Relaxed structures: P6/mmm LaCu2(0001) on P63/mmc Mg(0001)

7 cells of LaCu2(0001) on 13 of Mg(0001), with [1-540] along [7-5-20]; the film is strained by +0.0% and +0.0% in the plane and +0.2% along its normal. The learned potential PET-MAD placed the film on the substrate, for up to three pairs of terminations. DFT then relaxed up to 6 Å on each side of the interface, with the rest of the substrate held and the rest of the film rigid, and the same atoms of each slab alone.

The interface (42 Cu, 21 La and 65 Mg atoms), relaxed in r2SCAN+rVV10:
128
Lattice="-3.1418 10.8834 0 -7.8544 -8.1625 0 0 0 35.84" pbc="T T F"
Mg -7.854 -4.534 7.087
Mg -4.713 -4.534 7.087
Mg -9.425 -1.814 7.087
Mg -6.283 -1.814 7.087
Mg -3.142 -1.814 7.087
Mg -7.854 0.907 7.087
Mg -4.713 0.907 7.087
Mg -1.571 0.907 7.087
Mg -9.425 3.628 7.087
Mg -6.283 3.628 7.087
Mg -3.142 3.628 7.087
Mg -4.713 6.349 7.087
Mg -3.142 9.07 7.087
Mg -7.853 -6.35 9.703
Mg -6.282 -3.629 9.703
Mg -7.853 -0.908 9.703
Mg -4.711 -0.908 9.703
Mg -1.57 -0.908 9.703
Mg -9.424 1.813 9.703
Mg -6.282 1.813 9.703
Mg -3.14 1.813 9.703
Mg -7.853 4.534 9.703
Mg -4.711 4.534 9.703
Mg -1.57 4.534 9.703
Mg -6.282 7.254 9.703
Mg -3.14 7.254 9.703
Mg -7.854 -4.535 12.3
Mg -4.713 -4.535 12.3
Mg -9.425 -1.814 12.3
Mg -6.284 -1.814 12.3
Mg -3.142 -1.814 12.3
Mg -7.854 0.907 12.3
Mg -4.713 0.907 12.3
Mg -1.571 0.907 12.3
Mg -9.425 3.628 12.3
Mg -6.284 3.628 12.3
Mg -3.142 3.628 12.3
Mg -4.713 6.349 12.3
Mg -3.142 9.069 12.3
Mg -7.901 -6.386 14.848
Mg -6.298 -3.625 14.812
Mg -7.837 -0.956 14.831
Mg -9.436 1.814 14.815
Mg -6.246 1.803 14.835
Mg -7.867 4.53 14.758
Mg -4.723 4.539 14.813
Mg -1.639 4.544 14.841
Mg -6.309 7.309 14.85
Mg -3.115 7.312 14.848
Mg -4.716 -0.89 15.073
Mg -1.593 -0.898 15.113
Mg -3.149 1.8 15.086
Mg -7.908 -4.519 17.219
Mg -7.836 0.847 17.207
Mg -4.669 6.38 17.234
Mg -4.729 -4.636 17.297
Mg -9.342 3.647 17.301
Mg -6.353 3.675 17.303
Mg -9.42 -1.818 17.417
Mg -6.341 -1.983 17.563
Mg -3.253 3.76 17.575
Mg -2.958 9.087 17.613
Mg -3.099 -2.007 17.997
Mg -4.892 0.948 17.975
Mg -1.446 1.037 17.988
Cu -6.865 -5.425 19.373
Cu -7.637 2.215 19.369
Cu -6.008 5.903 19.373
Cu -7.453 -0.377 19.462
Cu -1.331 3.891 19.469
Cu -3.868 7.375 19.492
Cu -5.015 -3.694 19.582
Cu -10.03 2.964 19.591
Cu -5.437 3.452 19.6
Cu -5.165 -1.274 19.702
Cu -1.066 -1.088 19.723
Cu -3.278 2.355 19.698
Cu -3.158 -0.001 19.817
Cu -9.486 -1.82 19.901
La -7.877 4.538 21.334
La -7.193 -2.896 21.397
La -9.647 0.687 21.409
La -3.668 4.92 21.413
La -2.951 -2.592 21.495
La -5.526 1.088 21.484
La -1.044 1.504 21.489
Cu -9.456 -1.817 23.276
Cu -5.195 -1.429 23.335
Cu -3.172 0.002 23.264
Cu -3.399 2.462 23.326
Cu -4.066 9.844 23.322
Cu -6.971 -5.307 23.413
Cu -4.966 -3.897 23.379
Cu -7.447 -0.392 23.385
Cu -7.677 2.077 23.419
Cu -9.895 3.122 23.382
Cu -5.652 3.503 23.377
Cu -1.378 3.905 23.383
Cu -5.866 5.937 23.418
Cu -3.832 7.38 23.378
La -7.212 -2.85 25.272
La -2.948 -2.462 25.272
La -9.68 0.648 25.272
La -5.416 1.037 25.272
La -1.153 1.425 25.272
La -7.885 4.535 25.272
La -3.621 4.924 25.272
Cu -6.976 -5.309 27.233
Cu -4.958 -3.884 27.23
Cu -9.445 -1.811 27.233
Cu -5.181 -1.422 27.233
Cu -7.427 -0.386 27.23
Cu -3.163 0.003 27.23
Cu -7.65 2.076 27.233
Cu -3.386 2.465 27.233
Cu -9.895 3.112 27.23
Cu -5.631 3.501 27.23
Cu -1.367 3.89 27.23
Cu -5.854 5.963 27.233
Cu -3.836 7.388 27.23
Cu -4.059 9.85 27.233
La -7.203 -2.85 28.867
La -2.939 -2.461 28.867
La -9.671 0.649 28.867
La -5.407 1.037 28.867
La -1.144 1.426 28.867
La -7.876 4.536 28.867
La -3.612 4.924 28.867

The strained slab of P6/mmm LaCu2(0001) alone (42 Cu and 21 La atoms), relaxed in r2SCAN+rVV10:
63
Lattice="-3.1418 10.8834 0 -7.8544 -8.1625 0 0 0 22.4" pbc="T T F"
Cu -6.986 -5.305 6.546
Cu -4.973 -3.877 6.546
Cu -9.454 -1.807 6.548
Cu -5.19 -1.419 6.548
Cu -7.441 -0.379 6.547
Cu -3.178 0.009 6.548
Cu -7.659 2.079 6.546
Cu -3.396 2.468 6.547
Cu -9.91 3.12 6.546
Cu -5.647 3.508 6.546
Cu -1.383 3.897 6.547
Cu -5.863 5.967 6.546
Cu -3.851 7.395 6.547
Cu -4.068 9.854 6.548
La -7.213 -2.843 8.328
La -2.95 -2.454 8.327
La -9.682 0.656 8.328
La -5.419 1.045 8.327
La -1.154 1.433 8.327
La -7.887 4.543 8.327
La -3.623 4.931 8.327
Cu -6.987 -5.307 10.286
Cu -4.971 -3.88 10.287
Cu -9.455 -1.809 10.286
Cu -5.191 -1.42 10.286
Cu -7.44 -0.382 10.286
Cu -3.176 0.007 10.286
Cu -7.66 2.078 10.286
Cu -3.396 2.467 10.286
Cu -9.908 3.116 10.287
Cu -5.645 3.505 10.287
Cu -1.381 3.894 10.286
Cu -5.865 5.965 10.286
Cu -3.849 7.392 10.286
Cu -4.069 9.852 10.286
La -7.213 -2.846 12.194
La -2.949 -2.458 12.194
La -9.681 0.652 12.194
La -5.417 1.041 12.194
La -1.154 1.429 12.194
La -7.886 4.539 12.194
La -3.622 4.928 12.194
Cu -6.978 -5.305 14.155
Cu -4.959 -3.88 14.151
Cu -9.446 -1.807 14.155
Cu -5.182 -1.418 14.155
Cu -7.428 -0.382 14.151
Cu -3.164 0.007 14.151
Cu -7.651 2.08 14.155
Cu -3.387 2.469 14.155
Cu -9.896 3.116 14.151
Cu -5.632 3.505 14.151
Cu -1.369 3.894 14.151
Cu -5.856 5.967 14.155
Cu -3.837 7.392 14.151
Cu -4.06 9.854 14.155
La -7.204 -2.845 15.789
La -2.94 -2.457 15.789
La -9.672 0.653 15.789
La -5.409 1.041 15.789
La -1.145 1.43 15.789
La -7.877 4.54 15.789
La -3.613 4.928 15.789

The interface (42 Cu, 21 La and 65 Mg atoms), relaxed in r2SCAN+rVV10:
128
Lattice="-3.1418 10.8834 0 -7.8544 -8.1625 0 0 0 35.84" pbc="T T F"
Mg -7.854 -4.534 6.612
Mg -4.713 -4.534 6.612
Mg -9.425 -1.814 6.612
Mg -6.283 -1.814 6.612
Mg -3.142 -1.814 6.612
Mg -7.854 0.907 6.612
Mg -4.713 0.907 6.612
Mg -1.571 0.907 6.612
Mg -9.425 3.628 6.612
Mg -6.283 3.628 6.612
Mg -3.142 3.628 6.612
Mg -4.713 6.349 6.612
Mg -3.142 9.07 6.612
Mg -7.853 -6.35 9.228
Mg -6.282 -3.629 9.228
Mg -7.853 -0.908 9.228
Mg -4.711 -0.908 9.228
Mg -1.57 -0.908 9.228
Mg -9.424 1.813 9.228
Mg -6.282 1.813 9.228
Mg -3.14 1.813 9.228
Mg -7.853 4.534 9.228
Mg -4.711 4.534 9.228
Mg -1.57 4.534 9.228
Mg -6.282 7.254 9.228
Mg -3.14 7.254 9.228
Mg -7.854 -4.535 11.825
Mg -4.713 -4.535 11.825
Mg -9.425 -1.814 11.825
Mg -6.284 -1.814 11.825
Mg -3.142 -1.814 11.825
Mg -7.854 0.907 11.825
Mg -4.713 0.907 11.825
Mg -1.571 0.907 11.825
Mg -9.425 3.628 11.825
Mg -6.284 3.628 11.825
Mg -3.142 3.628 11.825
Mg -4.713 6.349 11.825
Mg -3.142 9.069 11.825
Mg -7.878 -6.339 14.288
Mg -6.264 -3.61 14.329
Mg -7.84 4.523 14.291
Mg -4.702 -0.9 14.446
Mg -1.563 -0.897 14.431
Mg -9.43 1.764 14.355
Mg -6.294 1.787 14.418
Mg -3.167 1.821 14.43
Mg -1.59 4.553 14.42
Mg -6.252 7.275 14.413
Mg -7.844 -0.929 14.462
Mg -4.725 4.539 14.465
Mg -3.138 7.253 14.534
Mg -9.456 3.647 16.678
Mg -7.766 -4.553 16.798
Mg -4.717 -4.629 16.797
Mg -7.937 0.927 17.033
Mg -1.498 0.998 16.956
Mg -6.397 3.591 16.969
Mg -6.224 -1.92 17.062
Mg -3.111 -1.85 17.097
Mg -3.088 3.643 17.099
Mg -3.162 9.162 17.099
Mg -9.369 -1.824 17.183
Mg -4.725 0.912 17.178
Mg -4.766 6.288 17.195
La -8.598 -4.161 20.03
La -4.301 -3.79 20.029
La -9.265 3.194 19.966
La -6.796 -0.288 20.089
La -2.555 0.089 20.079
La -4.978 3.57 20.082
La -3.195 7.481 20.132
Cu -6.341 -5.224 21.794
Cu -6.568 -2.76 21.833
Cu -0.51 1.537 21.809
Cu -7.031 2.172 21.848
Cu -7.258 4.626 21.814
Cu -3.431 9.96 21.838
Cu -2.317 -2.363 21.864
Cu -8.806 -1.719 21.87
Cu -4.553 -1.339 21.868
Cu -9.048 0.765 21.86
Cu -4.784 1.136 21.871
Cu -2.747 2.558 21.862
Cu -2.978 5.02 21.881
Cu -5.229 6.043 21.854
La -8.589 -4.176 23.795
La -4.341 -3.798 23.794
La -6.808 -0.289 23.81
La -2.537 0.104 23.807
La -9.278 3.221 23.781
La -5.015 3.597 23.809
La -3.216 7.492 23.817
Cu -6.354 -5.209 25.723
Cu -6.576 -2.747 25.725
Cu -2.312 -2.358 25.725
Cu -8.822 -1.71 25.723
Cu -4.558 -1.322 25.723
Cu -9.045 0.752 25.725
Cu -4.781 1.14 25.725
Cu -0.517 1.529 25.725
Cu -7.027 2.176 25.723
Cu -2.763 2.565 25.723
Cu -7.25 4.639 25.725
Cu -2.986 5.027 25.725
Cu -5.231 6.063 25.723
Cu -3.436 9.95 25.723
La -8.591 -4.17 27.649
La -4.327 -3.782 27.649
La -6.795 -0.283 27.649
La -2.531 0.105 27.649
La -9.264 3.215 27.649
La -5 3.603 27.649
La -3.205 7.49 27.649
Cu -6.348 -5.204 29.41
Cu -6.572 -2.741 29.408
Cu -2.308 -2.352 29.408
Cu -8.816 -1.706 29.41
Cu -4.552 -1.317 29.41
Cu -9.04 0.757 29.408
Cu -4.776 1.146 29.408
Cu -0.513 1.534 29.408
Cu -7.021 2.181 29.41
Cu -2.757 2.57 29.41
Cu -7.245 4.644 29.408
Cu -2.981 5.033 29.408
Cu -5.225 6.068 29.41
Cu -3.43 9.955 29.41

The strained slab of P6/mmm LaCu2(0001) alone (42 Cu and 21 La atoms), relaxed in r2SCAN+rVV10:
63
Lattice="-3.1418 10.8834 0 -7.8544 -8.1625 0 0 0 22.4" pbc="T T F"
La -8.599 -4.177 6.549
La -4.335 -3.789 6.549
La -6.804 -0.29 6.549
La -2.54 0.098 6.549
La -9.272 3.208 6.549
La -5.008 3.597 6.549
La -3.213 7.483 6.549
Cu -6.359 -5.212 8.227
Cu -6.576 -2.752 8.227
Cu -2.313 -2.363 8.227
Cu -8.827 -1.714 8.227
Cu -4.563 -1.325 8.227
Cu -9.045 0.747 8.227
Cu -4.781 1.135 8.227
Cu -0.517 1.524 8.227
Cu -7.032 2.173 8.227
Cu -2.768 2.562 8.227
Cu -7.25 4.633 8.227
Cu -2.986 5.022 8.227
Cu -5.237 6.06 8.227
Cu -3.441 9.947 8.227
La -8.601 -4.175 10.175
La -4.337 -3.787 10.175
La -6.805 -0.288 10.175
La -2.542 0.1 10.175
La -9.274 3.21 10.175
La -5.01 3.598 10.175
La -3.215 7.485 10.175
Cu -6.354 -5.208 12.096
Cu -6.577 -2.746 12.099
Cu -2.313 -2.357 12.099
Cu -8.822 -1.71 12.096
Cu -4.559 -1.321 12.096
Cu -9.045 0.752 12.099
Cu -4.781 1.141 12.099
Cu -0.517 1.53 12.099
Cu -7.027 2.177 12.096
Cu -2.763 2.566 12.096
Cu -7.25 4.639 12.099
Cu -2.986 5.028 12.099
Cu -5.232 6.064 12.096
Cu -3.436 9.951 12.096
La -8.591 -4.17 14.023
La -4.327 -3.781 14.023
La -6.796 -0.283 14.023
La -2.532 0.106 14.023
La -9.264 3.215 14.023
La -5 3.604 14.023
La -3.205 7.491 14.023
Cu -6.348 -5.203 15.784
Cu -6.572 -2.741 15.782
Cu -2.308 -2.352 15.782
Cu -8.816 -1.705 15.784
Cu -4.553 -1.316 15.784
Cu -9.041 0.758 15.782
Cu -4.777 1.146 15.782
Cu -0.513 1.535 15.782
Cu -7.021 2.182 15.784
Cu -2.757 2.571 15.784
Cu -7.245 4.644 15.782
Cu -2.981 5.033 15.782
Cu -5.226 6.069 15.784
Cu -3.43 9.956 15.784
